Relaxed surfaces of Cs3Ta18W12Sb4Sn2 (C2/m)

Miller indices refer to the conventional cell with roughly a = 13.6 Å, b = 4.5 Å, c = 30.3 Å, beta = 101.2°. A slab's termination, or an adsorbate's site, needn't be the most stable one. Unless it was free, the lattice is the bulk crystal's, which may come from another functional.

A (001) slab (3 Cs, 4 Sb, 2 Sn, 18 Ta and 12 W atoms), relaxed in r2SCAN+rVV10 with the first 33 atoms held:
39
Lattice="4.6313 0 0 -2.3156 6.9236 0 0 0 43.2637" pbc="T T F"
Sn 2.316 1.154 14.169
Sb 0 3.424 14.26
Sb 2.316 5.807 14.258
Ta 0 1.153 16.128
Ta 2.316 3.483 16.111
Ta 0 5.749 16.11
W 2.316 1.153 17.562
W 0 3.46 17.576
W 2.316 5.771 17.576
Ta 0 1.154 19.183
Ta 2.316 3.461 19.18
Ta 0 5.77 19.18
W 2.316 1.154 20.783
W 0 3.462 20.783
W 2.316 5.77 20.783
Ta 0 1.154 22.318
Ta 2.316 3.462 22.319
Ta 0 5.77 22.318
Ta 2.316 1.154 24.034
Ta 0 3.462 24.033
Ta 2.316 5.77 24.034
W 0 1.154 25.569
W 2.316 3.462 25.569
W 0 5.77 25.569
Ta 2.316 1.154 27.172
Ta 0 3.463 27.172
Ta 2.316 5.77 27.169
W 0 1.153 28.776
W 2.316 3.464 28.776
W 0 5.77 28.79
Ta 2.316 1.175 30.242
Ta 0 3.441 30.241
Ta 2.316 5.77 30.224
Cs 2.316 4.521 7.388
Cs 0 1.153 11.251
Sb 0 1.117 32.085
Sb 2.316 3.5 32.084
Sn 0 5.77 32.173
Cs 2.316 5.769 35.036

A (001) slab (6 Cs, 8 Sb, 4 Sn, 36 Ta and 24 W atoms), relaxed in r2SCAN+rVV10:
78
Lattice="7.3006 0 0 2.938 8.7843 0 0 0 46.352" pbc="T T F"
Cs 1.83 4.379 11.185
Cs 4.079 8.108 11.29
Cs 4.62 1.285 11.36
Sn 1.829 1.836 14.132
Sn 3.278 6.185 14.196
Sb 6.307 0.325 14.318
Sb 4.686 3.362 14.287
Sb 7.668 4.754 14.336
Sb 6.206 7.701 14.264
Ta 4.044 1.098 16.084
Ta 6.92 2.563 16.099
Ta 2.548 4.012 16.132
Ta 5.494 5.499 16.121
Ta 8.384 6.963 16.117
Ta 4.056 8.413 16.121
W 6.212 0.366 17.57
W 1.83 1.827 17.561
W 4.747 3.293 17.573
W 7.671 4.756 17.58
W 3.295 6.222 17.567
W 6.224 7.693 17.581
Ta 4.019 1.1 19.177
Ta 6.939 2.561 19.179
Ta 2.562 4.024 19.187
Ta 5.484 5.489 19.186
Ta 8.411 6.955 19.184
Ta 4.033 8.419 19.184
W 6.206 0.367 20.78
W 1.829 1.83 20.781
W 4.751 3.293 20.78
W 7.675 4.757 20.783
W 3.298 6.222 20.784
W 6.221 7.687 20.782
Ta 4.018 1.099 22.319
Ta 6.941 2.562 22.318
Ta 2.563 4.025 22.32
Ta 5.486 5.49 22.32
Ta 8.41 6.954 22.318
Ta 4.033 8.419 22.319
Ta 6.207 0.367 24.032
Ta 1.829 1.83 24.034
Ta 4.752 3.293 24.033
Ta 7.675 4.758 24.033
Ta 3.297 6.222 24.034
Ta 6.222 7.686 24.032
W 4.018 1.099 25.572
W 6.941 2.562 25.571
W 2.563 4.025 25.572
W 5.486 5.489 25.57
W 8.41 6.954 25.568
W 4.033 8.419 25.569
Ta 6.208 0.368 27.165
Ta 1.83 1.831 27.173
Ta 4.751 3.292 27.174
Ta 7.674 4.757 27.168
Ta 3.297 6.222 27.168
Ta 6.223 7.687 27.166
W 4.023 1.1 28.779
W 6.939 2.566 28.791
W 2.557 4.026 28.782
W 5.483 5.484 28.771
W 8.412 6.954 28.785
W 4.037 8.42 28.772
Ta 6.222 0.38 30.22
Ta 7.651 4.764 30.231
Ta 3.323 6.214 30.235
Ta 6.214 7.677 30.231
Ta 1.85 1.829 30.253
Ta 4.726 3.295 30.268
Sb 2.463 4.067 32.034
Sb 4.039 8.423 32.016
Sb 4.083 1.03 32.065
Sb 5.501 5.475 32.088
Sn 6.94 2.556 32.22
Sn 8.43 6.992 32.156
Cs 4.15 3.107 34.992
Cs 7.629 5.068 35.062
Cs 6.939 0.013 35.167

A (20-1) slab (6 Cs, 8 Sb, 4 Sn, 36 Ta and 24 W atoms), relaxed in r2SCAN+rVV10 with the first 27 atoms held:
78
Lattice="4.6313 0 0 2.3156 30.0465 0 0 0 29.1463" pbc="T T F"
Sb 4.631 9.135 12.719
Ta 2.316 7.293 12.908
W 4.631 5.829 12.989
Ta 2.316 4.23 13.102
W 4.631 2.631 13.216
Ta 2.316 1.098 13.324
Cs 2.316 15.267 13.384
Ta 2.316 29.436 13.445
W 4.631 27.903 13.553
Ta 2.316 26.304 13.667
W 4.631 24.705 13.78
Ta 2.316 23.241 13.861
Sb 4.631 21.399 14.05
Sb 2.316 9.304 15.096
Ta 4.631 7.453 15.168
W 2.316 5.992 15.293
Ta 4.631 4.392 15.405
W 2.316 2.793 15.518
Ta 4.631 1.262 15.626
Ta 4.631 29.597 15.747
W 2.316 28.065 15.855
Ta 4.631 26.469 15.968
W 2.316 24.853 16.082
Ta 4.631 23.422 16.183
Sn 2.316 21.467 16.32
Cs 4.631 18.584 16.524
Cs 2.316 12.437 17.152
Sb 4.631 7.75 7.163
Sn 4.631 22.101 8.036
Ta 2.316 6.713 8.25
W 4.631 5.252 8.43
Cs 2.316 19.178 8.481
Ta 2.316 3.781 8.612
W 4.631 2.225 8.702
Ta 2.316 0.76 8.791
Cs 4.631 11.171 8.753
Ta 2.316 29.135 8.918
W 4.631 27.678 9.024
Ta 2.316 23.206 9.164
W 4.631 24.649 9.19
Ta 2.316 26.131 9.152
Sn 2.316 8.761 10.303
Ta 4.631 7.072 10.429
W 2.316 5.611 10.676
W 2.316 2.435 10.947
Ta 4.631 4.012 10.851
Ta 4.631 0.915 11.07
Ta 4.631 29.304 11.187
W 2.316 27.782 11.283
Sb 2.316 21.465 11.426
Ta 4.631 23.1 11.441
Ta 4.631 26.202 11.409
W 2.316 24.606 11.452
W 4.631 6.119 17.607
Ta 2.316 7.616 17.639
Sn 4.631 9.341 17.59
Ta 2.316 4.505 17.662
W 4.631 2.926 17.787
Ta 2.316 1.4 17.884
Ta 2.316 29.789 18.004
W 4.631 28.265 18.118
Ta 2.316 26.686 18.218
W 4.631 25.097 18.386
Sb 4.631 21.889 18.725
Ta 2.316 23.626 18.689
Ta 4.631 4.596 19.907
W 2.316 6.08 19.873
Ta 4.631 7.553 19.853
W 2.316 3.039 20.039
Ta 4.631 1.579 20.155
Ta 4.631 29.941 20.275
Ta 4.631 26.919 20.443
W 2.316 28.481 20.367
W 2.316 25.445 20.64
Sb 2.316 8.75 20.739
Ta 4.631 23.994 20.794
Cs 4.631 20.132 21.952
Sb 2.316 22.991 21.969

A (31-2) slab (12 Cs, 16 Sb, 8 Sn, 72 Ta and 48 W atoms), relaxed in r2SCAN+rVV10 with the first 54 atoms held:
156
Lattice="9.808 0 0 0.1477 30.1352 0 0 0 29.5614" pbc="T T F"
Cs 7.49 17.877 12.731
Ta 2.445 3.72 12.758
Ta 5.713 3.717 12.757
Ta 8.983 3.72 12.757
Ta 2.429 6.774 13.062
Ta 5.713 6.755 13.075
Ta 8.997 6.771 13.091
Cs 1.698 14.728 13.155
Ta 0.966 22.682 13.248
Ta 4.206 22.685 13.219
Ta 7.49 22.701 13.235
Cs 5.713 11.578 13.579
Ta 0.95 25.736 13.552
Ta 4.22 25.736 13.552
Ta 7.49 25.739 13.552
Ta 0.951 28.859 13.879
Ta 4.221 28.857 13.879
Ta 7.49 28.857 13.879
W 0.804 1.955 14.217
W 4.073 1.956 14.217
W 7.342 1.955 14.217
W 7.342 5.145 14.549
W 0.805 5.144 14.551
W 4.073 5.159 14.552
Sb 9.092 20.676 14.64
Sn 5.85 20.582 14.658
Sb 2.607 20.668 14.693
Sb 0.831 8.44 14.921
Sb 7.316 8.448 14.868
Sn 4.073 8.534 14.904
W 2.581 23.971 15.012
W 5.849 23.957 15.01
W 9.118 23.971 15.01
W 2.58 27.16 15.345
W 5.85 27.16 15.345
W 9.119 27.16 15.345
Ta 2.433 0.258 15.683
Ta 5.702 0.258 15.683
Ta 8.971 0.257 15.683
Ta 2.433 3.377 16.009
Ta 5.702 3.38 16.009
Ta 8.972 3.38 16.01
Cs 4.21 17.537 15.983
Ta 2.433 6.415 16.326
Ta 5.717 6.431 16.343
Ta 8.957 6.434 16.313
Cs 8.225 14.388 16.407
Ta 0.926 22.345 16.47
Ta 7.494 22.342 16.5
Ta 4.209 22.361 16.487
Cs 2.433 11.239 16.83
Ta 0.94 25.396 16.804
Ta 4.209 25.399 16.804
Ta 7.478 25.396 16.803
Cs 8.879 2.726 5.677
Sb 0.918 23.973 6.747
Sb 7.103 5.566 7.44
Cs 5.787 9.314 7.583
Cs 1.06 20.303 7.601
Sn 0.969 5.545 7.85
W 2.715 25.066 8.492
W 8.948 25.111 8.473
W 5.85 25.083 8.596
W 5.862 27.547 8.967
W 2.683 27.607 8.978
W 9.128 27.656 8.992
Ta 2.431 0.999 9.397
Ta 8.976 1.039 9.389
Ta 5.741 1.05 9.363
Ta 8.892 3.981 9.426
Ta 5.788 3.966 9.479
Ta 2.568 3.959 9.563
Ta 8.845 6.735 9.615
Ta 5.698 6.645 9.655
Ta 2.56 6.825 9.749
Ta 7.503 23.318 9.725
Ta 0.932 23.39 9.67
Ta 4.229 23.295 9.777
Ta 0.958 26.147 10.428
Ta 4.227 26.144 10.515
Ta 7.497 26.161 10.511
Ta 0.955 29.226 10.59
Ta 4.238 29.229 10.579
Ta 7.496 29.232 10.58
W 0.811 2.308 10.976
W 4.091 2.279 10.989
W 7.352 2.303 10.998
Sn 9.151 21.311 11.067
Sb 2.508 21.388 11.077
W 0.813 5.423 11.208
Sb 0.721 8.447 11.207
Sn 7.312 8.65 11.195
Sb 5.911 21.379 11.157
W 4.093 5.396 11.311
W 7.345 5.431 11.328
Sb 4.215 8.56 11.315
W 2.585 24.334 11.746
W 9.12 24.334 11.743
W 5.861 24.332 11.756
W 2.582 27.569 12.129
W 5.859 27.567 12.14
W 9.136 27.577 12.133
Ta 2.44 0.586 12.432
Ta 5.708 0.59 12.434
Ta 8.982 0.593 12.435
Ta 0.941 28.523 17.126
Ta 4.215 28.526 17.128
Ta 7.483 28.53 17.129
W 0.786 1.538 17.429
W 4.064 1.549 17.421
W 7.341 1.547 17.433
W 0.802 4.781 17.818
W 4.062 4.784 17.806
W 7.338 4.782 17.816
Sb 5.707 20.555 18.246
W 2.578 23.685 18.234
W 5.83 23.72 18.251
Sb 4.012 7.737 18.405
Sn 2.61 20.465 18.367
Sb 9.202 20.669 18.355
W 9.109 23.693 18.353
Sb 7.415 7.727 18.485
Sn 0.772 7.805 18.495
W 2.57 26.812 18.563
W 5.831 26.837 18.572
W 9.111 26.808 18.585
Ta 5.696 2.971 19.046
Ta 2.575 30.019 18.981
Ta 5.833 30.022 18.983
Ta 9.115 30.025 18.971
Ta 2.426 2.955 19.05
Ta 8.965 2.969 19.134
Ta 2.419 5.798 19.836
Ta 5.694 5.821 19.785
Ta 7.363 22.291 19.812
Ta 8.99 5.725 19.892
Ta 1.078 22.381 19.946
Ta 4.224 22.471 19.906
Ta 7.354 25.157 19.999
Ta 1.03 25.135 20.135
Ta 4.134 25.15 20.082
Ta 0.947 28.076 20.172
Ta 4.181 28.065 20.199
Ta 7.492 28.117 20.164
W 0.795 1.459 20.569
W 7.24 1.509 20.583
W 4.061 1.568 20.595
W 4.073 4.033 20.966
W 0.975 4.004 21.089
W 7.208 4.05 21.069
Sn 8.953 23.571 21.711
Cs 8.863 8.813 21.96
Cs 4.135 19.801 21.978
Sb 2.82 23.55 22.121
Sb 9.005 5.143 22.814
Cs 1.043 26.389 23.885
